Relaxed structures from a DFT study of Mo(NMe2)4 adsorbed on Co(0001), with a full layer of H in fcc hollows

They can include metastable forms and reference structures, such as a clean host or a free molecule. Learned potentials proposed many of the starting structures, and made any amorphous part.

A slab (C8Co64H40MoN4, net moment 116.1 μB), relaxed in r2SCAN+rVV10 with the first 32 atoms held:
117
Lattice="9.8533 0 0 -4.9267 8.5332 0 0 0 31" pbc="T T F"
Co 0 1.422 5
Co 2.463 1.422 5
Co 4.927 1.422 5
Co 7.39 1.422 5
Co -1.232 3.555 5
Co 1.232 3.555 5
Co 3.695 3.555 5
Co 6.158 3.555 5
Co -2.463 5.689 5
Co 0 5.689 5
Co 2.463 5.689 5
Co 4.927 5.689 5
Co -3.695 7.822 5
Co -1.232 7.822 5
Co 1.232 7.822 5
Co 3.695 7.822 5
Co 1.232 0.711 7.001
Co 3.695 0.711 7.001
Co 6.158 0.711 7.001
Co 8.622 0.711 7.001
Co 0 2.844 7.001
Co 2.463 2.844 7.001
Co 4.927 2.844 7.001
Co 7.39 2.844 7.001
Co -1.232 4.978 7.001
Co 1.232 4.978 7.001
Co 3.695 4.978 7.001
Co 6.158 4.978 7.001
Co -2.463 7.111 7.001
Co 0 7.111 7.001
Co 2.463 7.111 7.001
Co 4.927 7.111 7.001
Co -0.028 1.437 9.052
Co 2.436 1.437 9.054
Co 4.899 1.438 9.056
Co 7.362 1.437 9.054
Co -1.26 3.571 9.051
Co 1.205 3.57 9.051
Co 3.668 3.571 9.054
Co 6.129 3.573 9.056
Co -2.492 5.705 9.056
Co -0.028 5.705 9.052
Co 2.436 5.705 9.053
Co 4.9 5.705 9.056
Co -3.723 7.837 9.056
Co -1.261 7.838 9.056
Co 1.205 7.838 9.054
Co 3.669 7.836 9.056
Co 1.2 0.727 11.042
Co 3.673 0.721 11.034
Co 8.597 0.715 11.03
Co -0.017 2.863 11.023
Co 2.432 2.861 11.036
Co 4.907 2.858 11.034
Co 7.353 2.863 11.031
Co -1.258 4.992 11.043
Co 1.206 4.983 11.023
Co 3.666 4.996 11.042
Co 6.135 4.992 11.038
Co -2.488 7.123 11.037
Co -0.034 7.133 11.032
Co 2.446 7.13 11.031
Co 4.898 7.127 11.046
Co 6.131 0.727 11.053
H 3.669 2.147 11.948
H 8.595 2.144 11.916
H 1.209 6.417 11.92
H 2.437 0.012 11.957
H 4.905 0.011 11.983
H 7.366 0.013 11.974
H 9.833 0.017 11.979
H 1.212 2.144 11.971
H 6.137 2.146 11.982
H -0.029 4.282 11.965
H 2.444 4.277 11.969
H 4.902 4.282 11.96
H 7.373 4.279 11.97
H -1.252 6.408 11.97
H 3.67 6.408 11.979
H 6.135 6.413 11.968
H 2.663 1.249 14.03
H -0.171 2.393 14.025
H 3.904 3.406 14.034
H 1.497 5.28 14.027
H 8.062 3.073 14.23
H 0.096 6.342 14.23
H 8.376 1.381 14.658
C -1.05 2.393 14.67
C 1.054 6.04 14.672
H 1.717 6.916 14.664
C 2.45 1.409 15.094
C 3.657 3.505 15.098
H 1.492 0.937 15.322
H 3.586 4.569 15.331
N 2.398 2.834 15.388
H 3.239 0.911 15.675
H 4.483 3.068 15.678
N -0.69 2.788 16.025
N 0.889 5.527 16.026
Mo 0.993 3.643 16.412
H 7.255 3.564 16.512
H -0.741 6.789 16.509
C 8.007 2.865 16.901
C 0.24 6.488 16.901
H 7.527 1.88 16.986
H 0.85 7.397 16.989
H -1.549 3.19 17.9
H 0.104 6.066 17.899
N 1.348 3.437 18.309
H 0.399 1.573 18.454
H 2.483 5.195 18.456
C 1.084 2.201 19.025
C 2.284 4.286 19.026
H 2.006 1.63 19.208
H 3.241 3.776 19.209
H 0.627 2.409 20.002
H 1.874 4.576 20.003

A slab (C8Co64H40MoN4, net moment 116.1 μB), relaxed in r2SCAN+rVV10 with the first 32 atoms held:
117
Lattice="9.8533 0 0 -4.9267 8.5332 0 0 0 31" pbc="T T F"
Co 0 1.422 5
Co 2.463 1.422 5
Co 4.927 1.422 5
Co 7.39 1.422 5
Co -1.232 3.555 5
Co 1.232 3.555 5
Co 3.695 3.555 5
Co 6.158 3.555 5
Co -2.463 5.689 5
Co 0 5.689 5
Co 2.463 5.689 5
Co 4.927 5.689 5
Co -3.695 7.822 5
Co -1.232 7.822 5
Co 1.232 7.822 5
Co 3.695 7.822 5
Co 1.232 0.711 7.001
Co 3.695 0.711 7.001
Co 6.158 0.711 7.001
Co 8.622 0.711 7.001
Co 0 2.844 7.001
Co 2.463 2.844 7.001
Co 4.927 2.844 7.001
Co 7.39 2.844 7.001
Co -1.232 4.978 7.001
Co 1.232 4.978 7.001
Co 3.695 4.978 7.001
Co 6.158 4.978 7.001
Co -2.463 7.111 7.001
Co 0 7.111 7.001
Co 2.463 7.111 7.001
Co 4.927 7.111 7.001
Co 4.897 1.44 9.05
Co -0.032 1.44 9.056
Co 2.429 1.44 9.053
Co 7.36 1.439 9.053
Co -1.262 3.575 9.054
Co 1.2 3.574 9.054
Co 3.663 3.574 9.052
Co 6.126 3.574 9.052
Co -2.494 5.707 9.056
Co -0.032 5.706 9.056
Co 2.432 5.707 9.055
Co 4.895 5.708 9.056
Co -3.726 7.84 9.057
Co -1.263 7.839 9.053
Co 1.2 7.839 9.054
Co 3.664 7.84 9.057
Co 1.199 0.726 11.034
Co 3.66 0.738 11.024
Co 6.139 0.725 11.025
Co 8.59 0.726 11.046
Co -0.031 2.864 11.04
Co 2.437 2.856 11.031
Co 4.889 2.863 11.037
Co 7.364 2.86 11.021
Co -1.258 4.996 11.041
Co 1.195 5 11.038
Co 3.671 4.995 11.028
Co 6.126 4.998 11.038
Co -2.492 7.124 11.044
Co -0.028 7.119 11.034
Co 2.428 7.132 11.046
Co 4.902 7.129 11.039
H 4.903 0.018 11.924
H 6.123 2.144 11.938
H 2.433 4.283 11.941
H 2.437 0.013 11.954
H 7.363 0.017 11.983
H 9.827 0.016 11.972
H 1.204 2.147 11.957
H 8.6 2.147 11.964
H 3.671 2.156 11.978
H -0.025 4.279 11.978
H 4.905 4.278 11.967
H 7.362 4.283 11.951
H -1.259 6.419 11.976
H 1.209 6.414 11.982
H 3.666 6.418 11.956
H 6.134 6.413 11.978
H 3.616 0.875 14.016
H 1.726 3.3 13.998
H 5.962 3.463 14.033
H 3.433 5.112 13.992
H 7.392 2.439 14.22
H -0.227 8.031 14.265
C 3.852 0.05 14.69
C 6.804 3.239 14.688
H 7.44 4.134 14.742
H -1.939 7.906 14.71
C 1.941 3.148 15.062
C 3.597 4.911 15.057
H 1.765 2.096 15.296
H 4.635 5.154 15.292
N 3.321 3.512 15.353
H 1.236 3.763 15.639
H 2.938 5.577 15.632
N 4.148 0.548 16.026
N 6.335 2.862 16.015
Mo 4.499 2.409 16.386
H 8.033 1.684 16.476
H 0.479 7.461 16.549
C 7.431 2.501 16.898
C -0.389 8.015 16.932
H -1.752 3.359 17.047
H -1.211 7.296 17.051
H 7.051 2.188 17.873
H -0.141 8.418 17.916
N 4.186 2.711 18.279
H 2.664 1.273 18.418
H 5.547 4.3 18.428
C 3.064 2.116 18.984
C 4.722 3.859 18.99
H 2.252 2.84 19.146
H 3.959 4.634 19.15
H 3.378 1.748 19.971
H 5.1 3.56 19.978

A slab (C8Co64H40MoN4, net moment 115.1 μB), relaxed in r2SCAN+rVV10 with the first 32 atoms held:
117
Lattice="9.8533 0 0 -4.9267 8.5332 0 0 0 31" pbc="T T F"
Co 0 1.422 5
Co 2.463 1.422 5
Co 4.927 1.422 5
Co 7.39 1.422 5
Co -1.232 3.555 5
Co 1.232 3.555 5
Co 3.695 3.555 5
Co 6.158 3.555 5
Co -2.463 5.689 5
Co 0 5.689 5
Co 2.463 5.689 5
Co 4.927 5.689 5
Co -3.695 7.822 5
Co -1.232 7.822 5
Co 1.232 7.822 5
Co 3.695 7.822 5
Co 1.232 0.711 7.001
Co 3.695 0.711 7.001
Co 6.158 0.711 7.001
Co 8.622 0.711 7.001
Co 0 2.844 7.001
Co 2.463 2.844 7.001
Co 4.927 2.844 7.001
Co 7.39 2.844 7.001
Co -1.232 4.978 7.001
Co 1.232 4.978 7.001
Co 3.695 4.978 7.001
Co 6.158 4.978 7.001
Co -2.463 7.111 7.001
Co 0 7.111 7.001
Co 2.463 7.111 7.001
Co 4.927 7.111 7.001
Co -3.725 7.838 9.05
Co -0.029 1.439 9.052
Co 2.435 1.439 9.054
Co 4.898 1.438 9.057
Co 7.36 1.439 9.054
Co -1.262 3.572 9.056
Co 1.204 3.572 9.056
Co 3.667 3.571 9.056
Co 6.128 3.57 9.055
Co -2.491 5.703 9.053
Co -0.029 5.705 9.056
Co 2.433 5.705 9.055
Co 4.898 5.704 9.052
Co -1.259 7.84 9.054
Co 1.202 7.839 9.056
Co 3.665 7.838 9.052
Co 1.202 0.726 11.032
Co 3.671 0.728 11.04
Co 6.129 0.727 11.044
Co 8.596 0.72 11.026
Co -0.024 2.864 11.028
Co 2.439 2.86 11.043
Co 4.9 2.855 11.038
Co 7.358 2.865 11.041
Co -1.261 4.991 11.049
Co 1.204 4.988 11.039
Co 3.665 4.994 11.037
Co 6.137 4.985 11.03
Co -2.486 7.126 11.017
Co -0.03 7.129 11.04
Co 2.438 7.126 11.033
Co 4.893 7.13 11.032
H 2.434 0.018 11.948
H 8.596 2.147 11.939
H 6.124 6.409 11.929
H 4.903 0.011 11.978
H 7.366 0.016 11.963
H 9.838 0.008 11.965
H 1.208 2.141 11.958
H 3.67 2.146 11.975
H 6.138 2.146 11.975
H -0.025 4.28 11.975
H 2.44 4.28 11.975
H 4.905 4.28 11.954
H 7.367 4.282 11.984
H -1.255 6.412 11.966
H 1.204 6.412 11.955
H 3.676 6.417 11.966
H 8.994 0.81 14.036
H 3.936 5.114 13.995
H -3.351 6.894 14.038
H 2.239 6.93 13.995
H 0.238 2.181 14.25
H -1.913 7.888 14.309
C -0.607 1.64 14.697
H 8.388 2.325 14.724
H -1.898 6.168 14.744
C -2.521 7.073 14.722
C 4.121 5.321 15.056
C 2.449 7.069 15.063
H 5.167 5.093 15.268
H 2.261 8.115 15.313
N 3.833 6.717 15.353
H 3.483 4.648 15.646
H 1.75 6.436 15.628
N -0.295 1.153 16.034
N -3.017 7.39 16.055
Mo 4.991 7.828 16.401
H 0.954 2.786 16.538
H 3.596 0.015 16.602
C 0.094 2.227 16.93
C -1.939 7.713 16.974
H -0.733 2.94 17.054
H -1.27 6.85 17.096
H 0.355 1.83 17.914
H -2.338 7.979 17.954
N 4.656 7.519 18.288
H 8.066 0.428 18.429
H 6.009 5.923 18.434
C 5.185 6.366 18.996
C 3.532 8.113 18.992
H 2.717 7.391 19.144
H 4.418 5.594 19.151
H 5.562 6.658 19.986
H 3.841 8.473 19.983

A slab (C8Co64H40MoN4, net moment 116 μB), relaxed in r2SCAN+rVV10 with the first 32 atoms held:
117
Lattice="9.8533 0 0 -4.9267 8.5332 0 0 0 31" pbc="T T F"
Co 0 1.422 5
Co 2.463 1.422 5
Co 4.927 1.422 5
Co 7.39 1.422 5
Co -1.232 3.555 5
Co 1.232 3.555 5
Co 3.695 3.555 5
Co 6.158 3.555 5
Co -2.463 5.689 5
Co 0 5.689 5
Co 2.463 5.689 5
Co 4.927 5.689 5
Co -3.695 7.822 5
Co -1.232 7.822 5
Co 1.232 7.822 5
Co 3.695 7.822 5
Co 1.232 0.711 7.001
Co 3.695 0.711 7.001
Co 6.158 0.711 7.001
Co 8.622 0.711 7.001
Co 0 2.844 7.001
Co 2.463 2.844 7.001
Co 4.927 2.844 7.001
Co 7.39 2.844 7.001
Co -1.232 4.978 7.001
Co 1.232 4.978 7.001
Co 3.695 4.978 7.001
Co 6.158 4.978 7.001
Co -2.463 7.111 7.001
Co 0 7.111 7.001
Co 2.463 7.111 7.001
Co 4.927 7.111 7.001
Co 2.443 1.432 9.033
Co 4.902 1.44 9.042
Co 7.366 1.434 9.049
Co 3.672 3.576 9.035
Co 6.141 3.569 9.039
Co -2.482 5.701 9.045
Co -0.027 5.713 9.047
Co 2.429 5.7 9.045
Co 4.898 5.705 9.04
Co -3.722 7.832 9.045
Co -1.261 7.836 9.049
Co 1.206 7.837 9.046
Co -0.026 1.456 9.062
Co -1.239 3.563 9.073
Co 1.187 3.564 9.058
Co 3.672 7.846 9.052
Co 1.22 0.717 10.992
Co 3.682 0.721 11.038
Co 6.125 0.711 11.014
Co 8.6 0.747 11.048
Co 7.383 2.837 11.009
Co 2.447 2.851 10.97
Co 4.891 2.865 11.017
Co -1.216 4.989 11.04
Co 1.174 4.971 11.036
Co 3.678 5.007 11.019
Co 6.114 5.008 11.001
Co -2.487 7.125 11.044
Co -0.027 7.141 11.016
Co 2.461 7.121 11.025
Co 4.901 7.111 11.03
Co -0.056 2.873 11.318
H 7.361 0.018 11.936
H 3.689 2.149 11.93
H 6.108 2.143 11.891
H 2.448 4.288 11.883
H 4.897 4.26 11.941
H 7.351 4.305 11.854
H 1.219 6.416 11.903
H 4.915 8.526 11.916
H 2.452 0.012 11.951
H 4.909 0.015 11.978
H 1.252 2.119 11.951
H -1.256 6.419 11.954
H 3.679 6.412 11.989
H 6.142 6.423 11.965
H -1.197 2.079 12.21
H -0.014 4.269 12.251
H 8.499 0.122 13.787
H 5.877 4.575 13.804
H 0.584 5.972 13.815
H 3.202 1.478 13.888
H 6.829 1.23 14.104
Mo -0.376 3.028 14.122
H 3.54 3.694 14.106
H 5.516 2.394 14.154
H 2.22 4.842 14.23
N 7.439 3.251 14.278
H -2.472 5.36 14.283
H 1.697 0.701 14.373
N 1.647 2.81 14.365
C 6.74 4.504 14.48
C 2.342 1.556 14.567
C 6.513 2.168 14.552
C 2.582 3.89 14.605
C 8.887 0.103 14.803
C 0.173 5.972 14.822
H -0.639 6.716 14.842
H 4.768 7.887 14.827
N -0.458 1.395 15.209
N -0.339 4.671 15.192
H 6.34 4.576 15.505
H 0.951 6.313 15.52
H 3.164 8.285 15.476
H 2.743 1.482 15.591
H 6.404 2.017 15.64
H 2.795 3.994 15.683
C -0.888 4.689 16.529
C 0.062 1.352 16.557
H 0.727 0.49 16.701
H -1.444 3.773 16.732
H -1.562 5.544 16.671
H 0.62 2.261 16.785
H 9.095 1.257 17.284
H -0.083 4.778 17.274

The free adsorbate (C8H24MoN4), relaxed in r2SCAN+rVV10:
37
C8H24MoN4
Mo 0.004 -0.002 0.003
C -2.845 -0.804 0.463
N -1.69 -0.851 -0.416
C -2.064 -1.245 -1.764
H -3.306 -1.797 0.558
H -3.621 -0.12 0.09
H -2.544 -0.474 1.459
H -1.188 -1.239 -2.415
H -2.822 -0.574 -2.194
H -2.487 -2.26 -1.772
C -0.728 2.865 0.467
N -0.111 1.889 -0.415
C 0.04 2.411 -1.762
H -0.862 2.438 1.462
H -1.709 3.195 0.095
H -0.099 3.761 0.561
H 0.705 3.287 -1.771
H 0.473 1.65 -2.414
H -0.922 2.729 -2.191
C 2.684 -0.158 -1.322
N 1.416 -0.814 -1.051
C 1.488 -2.24 -1.322
H 2.955 -0.25 -2.383
H 2.616 0.904 -1.08
H 3.508 -0.594 -0.738
H 1.701 -2.427 -2.384
H 0.537 -2.716 -1.078
H 2.281 -2.731 -0.74
C 1.313 0.625 2.622
N 0.391 -0.228 1.891
C 0.113 -1.454 2.619
H 1.537 1.521 2.04
H 2.259 0.112 2.847
H 0.879 0.941 3.581
H -0.553 -2.094 2.037
H -0.377 -1.237 3.579
H 1.03 -2.019 2.842

A slab (C8Co64H40MoN4, net moment 98.8 μB), relaxed in rev-vdW-DF2 with the first 32 atoms held:
117
Lattice="9.8918 0 0 -4.9459 8.5665 0 0 0 31.1209" pbc="T T F"
Co 0 1.428 5.019
Co 2.473 1.428 5.019
Co 4.946 1.428 5.019
Co 7.419 1.428 5.019
Co -1.237 3.569 5.019
Co 1.237 3.569 5.019
Co 3.709 3.569 5.019
Co 6.182 3.569 5.019
Co -2.473 5.711 5.019
Co 0 5.711 5.019
Co 2.473 5.711 5.019
Co 4.946 5.711 5.019
Co -3.709 7.853 5.019
Co -1.237 7.853 5.019
Co 1.237 7.853 5.019
Co 3.709 7.853 5.019
Co 1.237 0.714 7.028
Co 3.709 0.714 7.028
Co 6.182 0.714 7.028
Co 8.656 0.714 7.028
Co 0 2.855 7.028
Co 2.473 2.855 7.028
Co 4.946 2.855 7.028
Co 7.419 2.855 7.028
Co -1.237 4.997 7.028
Co 1.237 4.997 7.028
Co 3.709 4.997 7.028
Co 6.182 4.997 7.028
Co -2.473 7.139 7.028
Co 0 7.139 7.028
Co 2.473 7.139 7.028
Co 4.946 7.139 7.028
Co -0.001 1.427 9.046
Co 2.472 1.428 9.047
Co 4.946 1.428 9.048
Co 7.417 1.428 9.047
Co -1.238 3.57 9.046
Co 1.236 3.569 9.043
Co 3.709 3.57 9.047
Co 6.181 3.571 9.046
Co -2.474 5.712 9.048
Co -0.001 5.712 9.046
Co 2.473 5.712 9.046
Co 4.946 5.712 9.049
Co -3.71 7.852 9.049
Co -1.239 7.853 9.047
Co 1.236 7.854 9.048
Co 3.71 7.852 9.046
Co 1.234 0.714 11.03
Co 3.709 0.713 11.029
Co 6.181 0.715 11.035
Co 8.654 0.71 11.026
Co 0.002 2.858 11.02
Co 2.47 2.857 11.026
Co 4.947 2.856 11.029
Co 7.414 2.858 11.025
Co -1.238 4.998 11.03
Co 1.236 4.994 11.02
Co 3.708 4.999 11.03
Co 6.183 4.999 11.032
Co -2.474 7.138 11.032
Co -0.005 7.142 11.025
Co 2.475 7.142 11.026
Co 4.944 7.14 11.035
H 3.704 2.145 11.943
H 8.649 2.142 11.926
H -0.005 4.286 11.949
H 1.233 6.43 11.926
H -0.004 0.006 11.958
H 2.468 0.001 11.951
H 4.941 0.001 11.959
H 7.416 0.002 11.957
H 1.233 2.146 11.951
H 6.179 2.145 11.959
H -2.474 4.285 11.955
H 2.468 4.284 11.951
H 4.943 4.287 11.951
H -1.238 6.425 11.955
H 3.702 6.425 11.958
H 6.179 6.427 11.958
H 2.697 1.282 14.046
H 3.948 3.46 14.041
H -0.144 2.445 14.065
H 1.515 5.336 14.063
H -1.787 3.095 14.307
H 0.12 6.421 14.304
H 8.465 1.394 14.723
C -1.017 2.423 14.733
C 1.09 6.1 14.729
H 1.768 6.975 14.719
C 2.504 1.444 15.122
C 3.712 3.55 15.116
H 1.547 0.963 15.372
N 2.452 2.875 15.418
H 3.645 4.621 15.361
H 3.313 0.946 15.691
H 4.552 3.106 15.686
N -0.641 2.819 16.088
N 0.94 5.576 16.086
Mo 1.051 3.681 16.464
H 7.322 3.557 16.603
H -0.676 6.865 16.598
C 8.102 2.87 16.984
C 0.312 6.542 16.98
H 7.641 1.867 17.076
H 0.942 7.449 17.07
H -1.486 3.205 17.986
H 0.179 6.112 17.983
N 1.45 3.454 18.359
H 0.509 1.572 18.5
H 2.592 5.221 18.501
C 1.213 2.2 19.063
C 2.409 4.296 19.064
H 2.15 1.627 19.211
H 3.378 3.78 19.211
H 0.781 2.391 20.065
H 2.026 4.57 20.066

A slab (C8Co64H40MoN4, net moment 100.8 μB), relaxed in vdW-DF2 with the first 32 atoms held:
117
Lattice="10.2031 0 0 -5.1016 8.8362 0 0 0 32.1005" pbc="T T F"
Co 0 1.472 5.178
Co 2.55 1.472 5.178
Co 5.102 1.472 5.178
Co 7.652 1.472 5.178
Co -1.276 3.681 5.178
Co 1.276 3.681 5.178
Co 3.826 3.681 5.178
Co 6.377 3.681 5.178
Co -2.55 5.891 5.178
Co 0 5.891 5.178
Co 2.55 5.891 5.178
Co 5.102 5.891 5.178
Co -3.826 8.1 5.178
Co -1.276 8.1 5.178
Co 1.276 8.1 5.178
Co 3.826 8.1 5.178
Co 1.276 0.736 7.25
Co 3.826 0.736 7.25
Co 6.377 0.736 7.25
Co 8.928 0.736 7.25
Co 0 2.945 7.25
Co 2.55 2.945 7.25
Co 5.102 2.945 7.25
Co 7.652 2.945 7.25
Co -1.276 5.155 7.25
Co 1.276 5.155 7.25
Co 3.826 5.155 7.25
Co 6.377 5.155 7.25
Co -2.55 7.363 7.25
Co 0 7.363 7.25
Co 2.55 7.363 7.25
Co 5.102 7.363 7.25
Co -0.003 1.474 9.331
Co 2.548 1.474 9.333
Co 5.098 1.475 9.335
Co 7.648 1.474 9.332
Co -1.279 3.685 9.329
Co 1.273 3.683 9.327
Co 3.823 3.684 9.333
Co 6.372 3.686 9.332
Co -2.555 5.894 9.334
Co -0.005 5.893 9.329
Co 2.549 5.894 9.331
Co 5.099 5.894 9.335
Co -3.83 8.101 9.335
Co -1.281 8.103 9.333
Co 1.272 8.103 9.332
Co 3.825 8.101 9.331
Co 1.269 0.74 11.381
Co 3.821 0.739 11.382
Co 6.371 0.74 11.386
Co 8.922 0.734 11.376
Co 5.098 2.949 11.381
Co -0.001 2.952 11.368
Co 2.543 2.95 11.376
Co 7.642 2.951 11.37
Co -1.282 5.159 11.378
Co 1.27 5.153 11.367
Co 3.821 5.16 11.381
Co 6.372 5.158 11.384
Co -2.556 7.367 11.385
Co -0.01 7.371 11.37
Co 2.55 7.371 11.375
Co 5.095 7.368 11.386
H 8.919 2.213 12.243
H 1.268 6.634 12.241
H 2.541 0.007 12.278
H 5.093 0.005 12.28
H 7.643 0.006 12.281
H 10.194 0.01 12.28
H 1.264 2.217 12.273
H 3.814 2.217 12.271
H 6.369 2.215 12.28
H -0.01 4.424 12.271
H 2.539 4.425 12.272
H 5.091 4.424 12.278
H 7.647 4.423 12.274
H -1.282 6.63 12.276
H 3.813 6.631 12.28
H 6.368 6.633 12.28
H -0.52 2.684 14.512
H 3.694 3.606 14.55
H 1.303 5.645 14.497
H 2.374 1.463 14.563
H 8.075 3.402 14.708
H -0.073 6.746 14.679
C 0.871 6.417 15.132
H 1.557 7.276 15.145
H 8.358 1.71 15.171
C -1.398 2.713 15.155
C 2.16 1.641 15.623
C 3.443 3.73 15.609
H 3.404 4.799 15.829
H 1.194 1.192 15.858
N 2.137 3.095 15.904
H 2.938 1.137 16.216
H 4.247 3.275 16.206
N -1.024 3.134 16.525
N 0.663 5.902 16.505
Mo 0.712 3.977 16.929
H -0.941 7.243 16.95
H 7.252 3.936 16.988
C 7.994 3.238 17.401
C 0.02 6.912 17.369
H 7.509 2.257 17.497
H 0.664 7.798 17.46
H -1.921 3.581 18.395
H -0.155 6.508 18.367
N 1.06 3.785 18.874
H 2.255 5.527 19.024
H 0.061 1.927 19.063
C 0.763 2.546 19.622
C 2.033 4.627 19.599
H 1.673 1.958 19.809
H 2.976 4.091 19.783
H 0.316 2.784 20.597
H 1.627 4.929 20.574
